Tetragonal Rb2TaBr2I4 from first principles

Rb2TaBr2I4 was built from Cs2NbBr2I4 (I4/mmm; itself a constructed crystal) by replacing Cs by Rb, then replacing Nb by Ta.

Structure relaxed by r2SCAN in our DFT code. Also run on that structure: the hybrid HSE06 (our DFT code). Relaxed separately: PBEsol (our DFT code) and the machine-learned potential SevenNet-l3i5.

Computing times, on virtual CPUs of a shared AMD EPYC server
Method | k-points | One run
r2SCAN (our DFT code) | 5×5×5 | 48 s on 1 CPU
r2SCAN (VASP) | 5×5×5 | not given
PBEsol (our DFT code) | 5×5×5 | 23 s on 1 CPU
TASK (VASP) | 5×5×5 | not given
HSE06 (our DFT code) | 5×5×5 | 39 s on 8 CPUs
SevenNet-l3i5 | n/a | under 1 s on 1 CPU
One run is the wall time to compute the 9-atom cell from scratch, at fixed geometry with those k-points, plus any analysis of its bands, orbitals and charges, which differs between methods.

The formation energy's elemental references include the Br2 molecule and the I2 molecule. HSE06 tends to make a metal's bands too wide and its moments too large, so a GGA is often nearer to measurement. The density of states is a broadened average over interpolated bands, and can be 20% or more from the value at the Fermi level itself. A review of the runs doubts the band gap and density of states from PBEsol (our DFT code), r2SCAN (our DFT code), TASK (VASP) and HSE06 (our DFT code), as a missing or small moment may come from starting with too little spin, or none.

The crystal is tetragonal, I4/mmm (No. 139), with a = 8.273 Å, c = 10.396 Å. Its sites are Br 4e (0, 0, 0.2421); Ta 2a (0, 0, 0); I 8h (0.241, 0.241, 0); Rb 4d (0, 1/2, 1/4).

Property | r2SCAN | HSE06 | PBEsol | SevenNet-l3i5
Formation energy (eV/atom) | −1.343 | n/a | −1.208 | −1.173
Volume per atom (Å³) | 39.53 | n/a | 37.08 | 41.35
Density of states at E_F (states/eV per atom) | 0.76 | 0.42 | 0.86 | n/a
Highest phonon at Γ (cm⁻¹) | n/a | n/a | 214 | 189

It has no band gap in r2SCAN, and the states at the Fermi level are mainly Ta d. It has none in HSE06 either.

At 0 K, PBEsol finds a vibration that is very soft or unstable.